Relaxed structures from a DFT study of a Si dangling bond (backed by three O) near the interface of SiO2 on Si(001)

They can include metastable forms and reference structures, such as a clean host or a free molecule. Learned potentials proposed many of the starting structures, and made any amorphous part.

A reaction's end (H7O86Si166, charge +1), relaxed in r2SCAN:
259
Lattice="12.1738 0 0 0 12.1738 0 -0.3008 0.1299 29.8115" pbc="T T T"
O 0.979 8.331 0.003
O 5.985 6.071 0.107
Si 9.367 11.253 0.111
O 3.818 1.391 0.215
Si 2.473 8.953 0.412
Si 2.268 0.928 0.542
O 10.425 10.091 0.476
Si 4.498 5.554 0.647
Si 11.739 7.681 0.631
Si 7.122 10.569 0.629
Si 5.296 1.924 0.702
Si 11.916 3.911 0.732
Si 7.472 6.619 0.677
Si 9.569 3.286 0.892
O 9.888 0.306 1.013
Si 2.33 10.986 1.684
Si 3.528 7.341 1.829
Si 6.122 0.081 1.925
Si 7.212 8.592 1.933
Si 10.916 9.435 1.921
Si 1.123 2.438 1.951
Si 8.424 4.966 2.038
Si 12.111 5.871 1.982
Si 4.831 3.737 2.077
Si 9.67 1.397 2.218
Si 4.181 11.562 3.147
Si 5.335 8.011 3.243
Si 0.521 10.42 3.163
Si 2.926 3.142 3.318
Si 1.772 6.641 3.26
Si 9.049 9.095 3.33
Si 7.813 0.69 3.434
Si 11.589 1.784 3.45
Si 6.653 4.285 3.414
Si 10.258 5.556 3.387
Si 1.13 8.551 4.542
Si 3.553 1.221 4.562
Si 6 6.18 4.643
Si 4.758 9.805 4.629
Si 10.884 3.68 4.694
Si 2.371 4.919 4.724
Si 8.449 10.962 4.668
Si -0.042 12.111 4.722
Si 7.213 2.482 4.79
Si 9.659 7.344 4.759
Si 1.786 0.609 6.017
Si 5.338 1.834 6.02
Si 0.528 4.306 6.049
Si 4.208 5.53 6.039
Si 11.528 7.972 6.019
Si 2.935 9.157 5.971
Si 6.601 10.369 6.01
Si 10.267 11.556 6.045
Si 9.073 3.073 6.08
Si 7.807 6.737 6.06
Si 9.675 1.227 7.396
Si 1.149 2.453 7.368
Si 4.782 3.676 7.38
Si 8.436 4.904 7.414
Si -0.068 6.136 7.391
Si 3.57 7.355 7.377
Si 7.208 8.56 7.408
Si 10.882 9.756 7.418
Si 2.362 10.966 7.379
Si 5.991 12.194 7.378
Si 7.828 0.636 8.732
Si 11.499 1.855 8.741
Si 2.963 3.077 8.738
Si 1.757 6.726 8.748
Si 4.177 11.571 8.746
Si 6.606 4.271 8.755
Si 10.276 5.524 8.751
Si 5.39 7.94 8.765
Si 9.045 9.144 8.771
Si 0.535 10.393 8.755
Si -0.072 0.05 10.115
Si 3.569 1.244 10.09
Si 7.237 2.455 10.11
Si 10.898 3.688 10.102
Si 2.376 4.896 10.108
Si 5.99 6.093 10.125
Si 9.641 7.308 10.137
Si 1.127 8.55 10.092
Si 4.787 9.765 10.118
Si 8.435 10.995 10.101
Si 5.399 1.839 11.447
Si 2.95 9.136 11.446
Si 1.75 0.659 11.477
Si 9.063 3.1 11.464
Si 0.568 4.272 11.466
Si 4.175 5.491 11.513
Si 7.815 6.679 11.502
Si 11.485 7.931 11.46
Si 6.611 10.392 11.466
Si 10.261 11.621 11.453
Si 9.676 1.289 12.816
Si 4.815 3.635 12.843
Si -0.036 6.096 12.8
Si 3.539 7.341 12.849
Si 7.192 8.544 12.791
Si 10.834 9.771 12.778
Si 2.335 10.965 12.77
Si 6.005 12.221 12.836
Si 1.186 2.478 12.887
Si 8.438 4.863 12.909
Si 8.994 9.189 14.128
Si 0.51 10.33 14.101
Si 4.145 11.539 14.139
Si 7.84 0.736 14.174
Si 11.488 1.908 14.202
Si 10.345 5.517 14.168
Si 1.741 6.678 14.232
Si 5.378 7.967 14.167
Si 3.05 3.019 14.275
Si 6.578 4.226 14.281
Si 9.716 7.39 15.443
Si -0.133 12.165 15.438
Si 5.974 6.158 15.503
Si 1.065 8.524 15.537
Si 8.378 11.051 15.456
Si 3.632 1.124 15.628
Si 10.892 3.718 15.612
Si 2.505 4.885 15.602
Si 4.79 9.771 15.557
Si 7.157 2.391 15.745
Si 7.94 6.587 16.669
Si 1.822 12.226 16.697
Si 2.847 9.307 16.805
Si 6.451 10.911 16.8
Si 10.281 11.393 16.765
Si 8.88 3.552 16.896
Si 0.67 4.24 16.872
Si 11.281 8.423 16.872
Si 5.566 1.042 17.013
Si 4.303 5.564 17.031
O 8.277 5.057 17.152
O 10.78 9.92 17.283
O 2.306 10.787 17.31
H 4.792 4.337 17.733
O 0.481 5.586 17.754
O 7.85 7.622 17.928
H 10.052 0.087 17.952
O 1.01 3.029 17.96
O 3.072 8.416 18.174
O 6.885 10.154 18.204
O 1.354 0.552 18.382
O 9.235 3.096 18.433
O 11.452 7.775 18.357
Si 4.145 7.289 18.675
Si 7.032 8.666 18.841
Si 11.73 6.283 18.876
O 10.337 5.486 18.98
O 5.538 8.067 18.985
H 1.483 11.955 18.968
Si 1.612 2.092 19.092
Si 4.644 1.351 19.208
O 3.205 2.188 19.241
Si 9.655 4.158 19.595
O 4.312 12.028 19.796
O 5.622 2.143 20.218
O 0.381 6.283 20.239
O 3.706 6.713 20.153
O 7.844 8.805 20.228
O 8.389 4.622 20.45
O 0.783 1.995 20.457
O 10.786 3.445 20.474
H 2.139 11.056 20.589
O 6.059 5.714 20.809
O 10.592 0.892 21.127
O 8.003 1.478 21.082
H 2.41 7.895 21.107
O 8.73 11.15 21.111
Si 3.487 11.41 21.075
Si 11.515 2.228 21.203
Si 4.701 6.358 21.412
Si 6.56 2.037 21.539
Si 7.264 4.931 21.546
Si 8.124 9.71 21.543
Si 9.111 0.443 21.649
Si 0.518 6.944 21.703
O 1.7 8.044 21.741
O 4.191 10.102 21.686
O 6.73 3.523 22.15
O 11.308 7.674 22.077
O 3.353 0.379 22.204
O 5.068 7.714 22.198
O 3.991 5.256 22.349
O 6.709 9.857 22.3
O 9.185 9.059 22.55
O 5.866 1.072 22.648
Si 5.237 9.269 22.598
O 11.77 2.676 22.727
O 0.77 5.689 22.687
O 7.778 5.859 22.767
Si 4.344 1.151 23.23
O 3.908 2.698 23.174
O 9.967 4.592 23.21
O 9.036 0.526 23.261
Si 10.383 8.256 23.254
Si 3.87 4.242 23.609
Si 10.986 3.526 23.873
Si 8.947 5.666 23.874
O 9.729 7.053 24.126
Si 1.069 5.307 24.22
O 11.29 9.163 24.247
O 4.986 9.441 24.192
O 2.444 4.489 24.31
O 11.303 0.252 24.462
Si 9.845 0.931 24.595
O 4.245 0.454 24.689
O 10.075 2.524 24.744
O 5.038 4.519 24.698
O -0.104 4.322 24.767
O 1.698 12.002 24.969
O 1.139 6.666 25.069
O 4.809 7.062 25.124
O 8.37 5.115 25.266
Si 5.438 8.514 25.454
O 7.065 8.501 25.599
Si 0.222 12.173 25.615
Si 3.085 12.284 25.774
O 9.056 0.436 25.888
Si 4.941 5.637 25.872
Si 11.179 9.395 25.859
O 9.585 9.44 26.107
O -0.248 10.772 26.315
Si 1.117 7.39 26.513
O 2.262 8.534 26.516
O 0.315 1.339 26.563
Si 8.068 9.27 26.626
O 2.911 1.409 26.732
O 11.863 8.153 26.661
O 3.314 11.014 26.739
Si 7.741 5.082 26.751
O 3.661 5.285 26.771
O 6.275 5.761 26.762
O 7.444 10.754 26.819
O 4.822 8.982 26.879
O 7.448 3.56 27.186
Si 8.271 12.096 27.184
Si 3.329 9.487 27.266
Si 1.558 1.944 27.461
O 1.75 3.564 27.614
O 1.379 6.225 27.628
O 7.266 1.042 27.75
Si 2.474 5.021 27.828
O 8.735 5.88 27.755
O 8.164 8.471 28.025
Si 7.283 2.519 28.404
O 9.322 11.733 28.357
Si 8.743 7.154 28.793
O 1.273 1.22 28.884
O 3.034 9.389 28.855
H -0.156 4.278 29.134
O 5.893 2.614 29.245
H 6.033 10.483 29.199
O 8.564 2.797 29.344
O 3.17 5.151 29.285
O 10.275 7.427 29.319

A reaction's end (H7O86Si166, charge +1), relaxed in r2SCAN:
259
Lattice="12.1738 0 0 0 12.1738 0 -0.3008 0.1299 29.8115" pbc="T T T"
O 0.979 8.33 0.005
O 5.982 6.073 0.104
Si 9.362 11.251 0.117
O 3.814 1.392 0.21
Si 2.47 8.951 0.429
O 10.424 10.093 0.483
Si 2.266 0.926 0.55
Si 11.737 7.682 0.638
Si 7.118 10.567 0.634
Si 5.293 1.922 0.702
Si 11.913 3.911 0.736
Si 4.496 5.555 0.651
Si 7.468 6.62 0.682
Si 9.566 3.288 0.897
O 9.88 0.314 1.005
Si 2.327 10.986 1.694
Si 3.526 7.338 1.839
Si 6.117 0.081 1.928
Si 7.209 8.591 1.939
Si 10.914 9.435 1.928
Si 1.12 2.437 1.955
Si 8.419 4.966 2.041
Si 12.107 5.871 1.987
Si 4.829 3.735 2.077
Si 9.665 1.397 2.22
Si 0.518 10.419 3.172
Si 4.179 11.562 3.155
Si 2.924 3.141 3.321
Si 1.768 6.639 3.268
Si 5.333 8.01 3.251
Si 9.046 9.094 3.336
Si 7.809 0.689 3.437
Si 6.649 4.284 3.417
Si 10.253 5.556 3.392
Si 11.584 1.782 3.452
Si 1.127 8.549 4.549
Si 3.549 1.221 4.569
Si 5.997 6.178 4.65
Si 4.755 9.805 4.637
Si 10.879 3.678 4.697
Si 2.367 4.916 4.73
Si 8.445 10.962 4.673
Si -0.047 12.111 4.729
Si 7.209 2.481 4.794
Si 9.655 7.343 4.765
Si 1.782 0.609 6.023
Si 5.335 1.834 6.026
Si 4.204 5.528 6.045
Si 11.524 7.971 6.025
Si 2.931 9.155 5.978
Si 6.598 10.368 6.017
Si 9.068 3.072 6.084
Si 0.522 4.304 6.052
Si 7.804 6.735 6.066
Si 10.262 11.557 6.052
Si 9.67 1.228 7.403
Si 1.143 2.453 7.374
Si 4.778 3.675 7.387
Si 8.43 4.902 7.419
Si -0.073 6.134 7.396
Si 3.566 7.353 7.383
Si 7.205 8.559 7.415
Si 10.878 9.755 7.423
Si 2.357 10.964 7.385
Si 5.987 12.194 7.384
Si 7.823 0.636 8.739
Si 11.495 1.855 8.749
Si 2.957 3.076 8.744
Si 6.601 4.27 8.764
Si 10.271 5.521 8.755
Si 1.752 6.724 8.752
Si 5.387 7.937 8.771
Si 9.042 9.143 8.777
Si 0.53 10.392 8.761
Si 4.172 11.57 8.752
Si -0.077 0.05 10.122
Si 3.559 1.242 10.096
Si 7.232 2.455 10.119
Si 10.895 3.689 10.11
Si 2.369 4.896 10.115
Si 5.984 6.091 10.135
Si 9.637 7.305 10.141
Si 1.12 8.547 10.097
Si 4.781 9.763 10.122
Si 8.433 10.995 10.106
Si 5.389 1.84 11.45
Si 2.943 9.134 11.448
Si 1.744 0.657 11.487
Si 9.062 3.097 11.472
Si 0.564 4.274 11.476
Si 4.165 5.492 11.522
Si 7.812 6.677 11.508
Si 11.477 7.927 11.466
Si 6.607 10.392 11.466
Si 10.258 11.62 11.461
Si 9.68 1.289 12.827
Si -0.037 6.098 12.814
Si 7.187 8.545 12.792
Si 10.831 9.766 12.783
Si 2.325 10.957 12.776
Si 5.991 12.218 12.833
Si 1.18 2.479 12.896
Si 4.801 3.632 12.85
Si 8.443 4.863 12.916
Si 3.527 7.343 12.857
Si 8.987 9.19 14.13
Si 0.499 10.326 14.11
Si 4.135 11.543 14.137
Si 7.827 0.735 14.164
Si 11.494 1.894 14.222
Si 10.349 5.511 14.187
Si 5.371 7.972 14.166
Si 3.043 3.009 14.29
Si 6.573 4.225 14.273
Si 1.733 6.692 14.255
Si 9.718 7.395 15.447
Si 5.976 6.16 15.491
Si 8.37 11.058 15.45
Si -0.103 12.153 15.45
Si 3.572 1.093 15.632
Si 10.909 3.708 15.632
Si 2.498 4.886 15.609
Si 1.047 8.537 15.571
Si 4.771 9.772 15.557
Si 7.157 2.395 15.734
Si 7.94 6.581 16.657
Si 10.274 11.431 16.746
Si 1.777 0.082 16.837
Si 2.833 9.335 16.827
Si 6.44 10.909 16.787
Si 8.883 3.549 16.891
Si 0.666 4.307 16.916
Si 11.247 8.458 16.899
Si 5.544 1.043 16.96
Si 4.308 5.567 17.019
O 8.276 5.054 17.151
O 10.733 9.952 17.286
O 2.33 10.8 17.365
O 0.392 5.747 17.625
H 4.801 4.354 17.742
H 10.025 0.139 17.919
O 7.834 7.618 17.919
O 1.014 3.296 18.163
O 3.079 8.427 18.192
O 6.864 10.159 18.206
O 1.319 0.699 18.29
O 9.221 3.087 18.433
O 11.353 7.835 18.41
Si 4.153 7.291 18.658
Si 11.685 6.326 18.843
Si 7.03 8.669 18.829
O 10.328 5.473 18.98
O 5.539 8.068 19.02
Si 4.62 1.412 19.13
Si 1.582 2.089 19.054
O 3.2 2.214 19.251
Si 9.663 4.138 19.591
O 4.292 12.031 19.762
O 3.708 6.705 20.143
O 5.622 2.104 20.192
O 0.367 6.283 20.194
O 7.855 8.811 20.215
H 2.108 11.13 20.29
O 0.811 1.978 20.477
O 10.788 3.426 20.475
O 8.399 4.592 20.466
O 6.067 5.689 20.792
H 2.084 10.606 20.862
H 2.428 7.833 20.993
O 10.604 0.89 21.148
O 7.996 1.455 21.084
O 8.746 11.148 21.132
Si 3.775 11.471 21.142
Si 11.549 2.219 21.192
Si 4.707 6.329 21.382
Si 6.554 2.022 21.511
Si 7.267 4.906 21.542
Si 8.145 9.703 21.529
Si 0.528 6.989 21.631
O 1.703 8.113 21.571
Si 9.128 0.446 21.66
O 4.218 10.067 21.678
O 11.334 7.729 22.04
O 6.705 3.499 22.14
O 3.331 0.345 22.232
O 5.078 7.68 22.191
O 3.995 5.238 22.328
O 6.715 9.852 22.282
O 5.821 1.04 22.604
O 9.176 9.039 22.556
Si 5.284 9.209 22.615
O 11.79 2.679 22.723
O 0.828 5.776 22.653
O 7.757 5.838 22.773
O 3.88 2.694 23.18
O 9.94 4.559 23.183
Si 10.397 8.251 23.237
O 9.033 0.547 23.272
Si 4.337 1.169 23.265
Si 3.857 4.251 23.602
Si 10.994 3.53 23.85
Si 8.947 5.648 23.861
O 9.761 7.023 24.085
Si 1.072 5.357 24.185
O 11.294 9.155 24.241
O 4.996 9.419 24.189
O 2.431 4.508 24.289
O 11.311 0.246 24.456
Si 9.859 0.942 24.601
O 4.243 0.449 24.7
O -0.116 4.385 24.715
O 5.029 4.513 24.687
O 10.112 2.53 24.756
O 1.705 11.993 24.975
O 1.159 6.699 25.056
O 4.801 7.054 25.13
O 8.383 5.119 25.267
Si 5.439 8.498 25.471
O 7.064 8.494 25.603
Si 0.222 12.168 25.617
Si 3.081 12.28 25.797
O 9.074 0.444 25.895
Si 4.938 5.623 25.872
Si 11.178 9.387 25.854
O 9.583 9.428 26.093
O -0.248 10.765 26.31
Si 1.121 7.395 26.513
O 2.261 8.544 26.526
O 0.319 1.333 26.562
Si 8.071 9.27 26.628
O 2.91 1.413 26.738
O 6.277 5.754 26.749
O 11.862 8.149 26.658
Si 7.749 5.082 26.751
O 3.66 5.263 26.766
O 7.451 10.759 26.8
O 3.325 11.014 26.754
O 4.822 8.98 26.886
O 7.451 3.56 27.184
Si 8.278 12.098 27.185
Si 3.331 9.486 27.287
Si 1.553 1.942 27.472
O 1.744 3.561 27.617
O 1.382 6.221 27.614
O 7.271 1.044 27.743
Si 2.473 5.016 27.83
O 8.732 5.888 27.755
O 8.165 8.478 28.027
Si 7.284 2.52 28.405
O 9.32 11.72 28.358
Si 8.741 7.159 28.801
O 1.27 1.211 28.887
O 3.039 9.386 28.87
H -0.162 4.28 29.138
O 5.89 2.609 29.239
H 6.035 10.482 29.199
O 8.563 2.801 29.343
O 3.169 5.156 29.282
O 10.274 7.432 29.32

A reaction's end (H7O86Si166, charge +1), relaxed in r2SCAN:
259
Lattice="12.1738 0 0 0 12.1738 0 -0.3008 0.1299 29.8115" pbc="T T T"
O 0.975 8.336 0.006
O 5.986 6.08 0.105
Si 9.356 11.251 0.122
O 3.816 1.398 0.204
Si 2.468 8.949 0.439
O 10.422 10.1 0.49
Si 2.268 0.934 0.555
Si 4.5 5.561 0.649
Si 11.731 7.688 0.636
Si 7.114 10.568 0.639
Si 5.298 1.93 0.689
Si 11.914 3.913 0.739
Si 7.469 6.623 0.692
Si 9.567 3.294 0.896
O 9.872 0.323 0.998
Si 2.327 10.99 1.694
Si 3.524 7.337 1.845
Si 6.116 0.088 1.924
Si 7.207 8.594 1.946
Si 10.913 9.437 1.933
Si 1.122 2.441 1.961
Si 8.421 4.968 2.046
Si 12.105 5.875 1.984
Si 4.83 3.738 2.071
Si 9.663 1.401 2.217
Si 0.519 10.42 3.174
Si 4.18 11.565 3.153
Si 2.928 3.144 3.321
Si 1.765 6.638 3.269
Si 5.332 8.01 3.255
Si 9.046 9.095 3.34
Si 7.809 0.69 3.435
Si 6.649 4.284 3.417
Si 10.255 5.557 3.393
Si 11.583 1.782 3.452
Si 1.128 8.549 4.55
Si 3.55 1.222 4.568
Si 4.756 9.807 4.636
Si 10.88 3.678 4.697
Si 2.368 4.916 4.73
Si 5.998 6.177 4.651
Si 8.445 10.964 4.674
Si -0.048 12.111 4.729
Si 7.209 2.48 4.793
Si 9.656 7.343 4.768
Si 1.783 0.608 6.021
Si 5.336 1.832 6.026
Si 4.205 5.527 6.045
Si 11.526 7.97 6.026
Si 2.933 9.155 5.978
Si 6.599 10.367 6.017
Si 9.069 3.07 6.082
Si 0.524 4.301 6.052
Si 7.806 6.732 6.067
Si 10.263 11.555 6.053
Si 9.671 1.227 7.402
Si 1.145 2.45 7.373
Si 4.779 3.673 7.386
Si 8.432 4.898 7.418
Si -0.07 6.131 7.395
Si 3.57 7.351 7.383
Si 7.207 8.557 7.414
Si 10.88 9.753 7.424
Si 2.357 10.963 7.384
Si 5.988 12.192 7.383
Si 7.825 0.633 8.737
Si 11.497 1.851 8.747
Si 2.959 3.072 8.742
Si 4.173 11.567 8.749
Si 6.603 4.265 8.762
Si 10.274 5.515 8.753
Si 1.756 6.721 8.751
Si 5.392 7.932 8.772
Si 9.044 9.139 8.778
Si 0.531 10.389 8.762
Si -0.075 0.047 10.122
Si 3.561 1.238 10.093
Si 7.234 2.451 10.118
Si 10.901 3.685 10.11
Si 2.374 4.892 10.113
Si 5.989 6.084 10.136
Si 9.638 7.296 10.138
Si 1.123 8.542 10.096
Si 4.784 9.759 10.118
Si 8.435 10.993 10.105
Si 5.391 1.834 11.447
Si 2.949 9.13 11.445
Si 1.748 0.653 11.485
Si 9.066 3.091 11.469
Si 0.571 4.268 11.476
Si 4.17 5.484 11.521
Si 7.818 6.665 11.512
Si 11.479 7.915 11.46
Si 6.608 10.388 11.462
Si 10.259 11.619 11.461
Si 9.682 1.29 12.831
Si 4.806 3.624 12.849
Si -0.033 6.091 12.813
Si 7.187 8.539 12.783
Si 10.831 9.755 12.768
Si 2.332 10.952 12.772
Si 5.992 12.213 12.831
Si 1.189 2.473 12.896
Si 8.453 4.848 12.923
Si 3.53 7.336 12.853
Si 8.988 9.184 14.115
Si 0.499 10.313 14.09
Si 4.139 11.541 14.14
Si 7.826 0.731 14.163
Si 11.502 1.895 14.22
Si 10.364 5.494 14.197
Si 5.374 7.964 14.159
Si 3.053 2.998 14.293
Si 6.582 4.2 14.275
Si 1.736 6.688 14.253
Si 9.718 7.389 15.432
Si 8.371 11.049 15.436
Si -0.103 12.139 15.42
Si 5.989 6.145 15.472
Si 3.584 1.087 15.645
Si 2.503 4.881 15.602
Si 1.049 8.536 15.563
Si 4.772 9.761 15.551
Si 10.938 3.698 15.659
Si 7.153 2.372 15.755
Si 7.947 6.564 16.645
Si 10.277 11.432 16.724
Si 1.766 0.082 16.814
Si 2.829 9.344 16.822
Si 6.445 10.895 16.774
Si 8.893 3.531 16.888
Si 11.24 8.46 16.876
Si 5.543 1.007 17.005
Si 0.707 4.305 16.956
Si 4.323 5.554 16.995
O 8.296 5.042 17.142
O 10.731 9.953 17.269
O 2.333 10.81 17.354
H 4.803 4.35 17.741
O 0.437 5.754 17.658
H 10.03 0.147 17.893
O 7.825 7.585 17.917
O 1.242 0.733 18.22
O 1.109 3.332 18.218
O 3.077 8.418 18.18
O 6.88 10.135 18.185
O 9.223 3.075 18.434
O 11.324 7.83 18.385
Si 4.16 7.282 18.617
Si 11.692 6.341 18.842
Si 7.029 8.65 18.812
O 10.366 5.448 18.987
O 5.532 8.064 19.023
Si 1.595 2.052 19.062
Si 4.64 1.274 19.22
O 3.207 2.072 19.302
Si 9.676 4.121 19.59
O 4.36 11.928 19.884
O 3.701 6.671 20.1
O 5.626 2.051 20.245
O 0.356 6.382 20.21
O 7.857 8.792 20.199
O 0.808 1.945 20.479
O 10.786 3.392 20.475
O 8.417 4.608 20.454
H 2.026 11.12 20.634
O 6.081 5.703 20.763
H 2.43 7.633 20.844
O 8.03 1.5 21.128
O 8.677 11.163 21.131
Si 3.38 11.446 21.066
O 10.608 0.856 21.166
Si 11.552 2.187 21.195
Si 4.693 6.273 21.341
Si 7.279 4.92 21.523
O 1.86 8.068 21.516
Si 8.065 9.72 21.498
Si 6.57 2.027 21.556
Si 0.52 7.093 21.638
Si 9.123 0.443 21.676
H 3.066 9.257 21.738
O 3.869 9.88 21.733
O 11.384 7.948 22.013
O 6.704 3.532 22.132
O 6.543 9.884 22.113
O 5.004 7.629 22.189
O 3.439 0.238 22.329
O 3.987 5.163 22.259
O 9.059 9.056 22.577
Si 5.211 9.154 22.601
O 5.907 1.088 22.715
O 11.792 2.677 22.719
O 0.751 5.889 22.678
O 7.764 5.869 22.746
O 3.868 2.641 23.198
O 9.924 4.55 23.162
Si 10.362 8.332 23.209
O 9.049 0.498 23.29
Si 4.393 1.126 23.304
Si 3.834 4.206 23.562
Si 10.984 3.53 23.836
Si 8.959 5.669 23.828
O 9.811 7.03 24.001
O 2.395 4.511 24.205
Si 1.049 5.383 24.178
O 11.229 9.232 24.241
O 4.996 9.407 24.171
O 11.342 0.264 24.458
Si 9.878 0.933 24.604
O 4.993 4.52 24.65
O 10.103 2.528 24.741
O -0.14 4.409 24.698
O 4.292 0.457 24.773
O 1.732 11.995 25.015
O 1.192 6.699 25.078
O 4.788 7.061 25.115
O 8.394 5.176 25.249
Si 5.435 8.495 25.474
O 7.057 8.504 25.606
Si 0.239 12.182 25.631
Si 3.106 0.127 25.838
Si 4.913 5.619 25.842
O 9.108 0.435 25.906
Si 11.159 9.416 25.864
O 9.57 9.428 26.132
O -0.256 10.785 26.324
Si 1.123 7.417 26.523
O 2.253 8.578 26.53
O 0.324 1.352 26.569
O 11.858 8.163 26.631
Si 8.052 9.285 26.647
Si 7.744 5.105 26.728
O 3.631 5.27 26.734
O 6.257 5.744 26.713
O 2.916 1.439 26.768
O 7.438 10.777 26.794
O 3.336 11.038 26.81
O 4.814 8.988 26.878
O 7.469 3.58 27.167
Si 8.282 12.107 27.183
Si 3.331 9.501 27.304
Si 1.55 1.963 27.486
O 1.727 3.586 27.622
O 1.383 6.252 27.634
O 7.284 1.066 27.727
O 8.71 5.922 27.739
Si 2.466 5.035 27.827
O 8.128 8.497 28.049
Si 7.292 2.541 28.392
O 9.31 11.713 28.362
Si 8.729 7.175 28.805
O 1.26 1.232 28.899
O 3.049 9.367 28.885
H -0.165 4.281 29.139
O 5.895 2.619 29.225
H 6.034 10.481 29.202
O 8.566 2.821 29.336
O 3.186 5.168 29.267
O 10.267 7.449 29.311
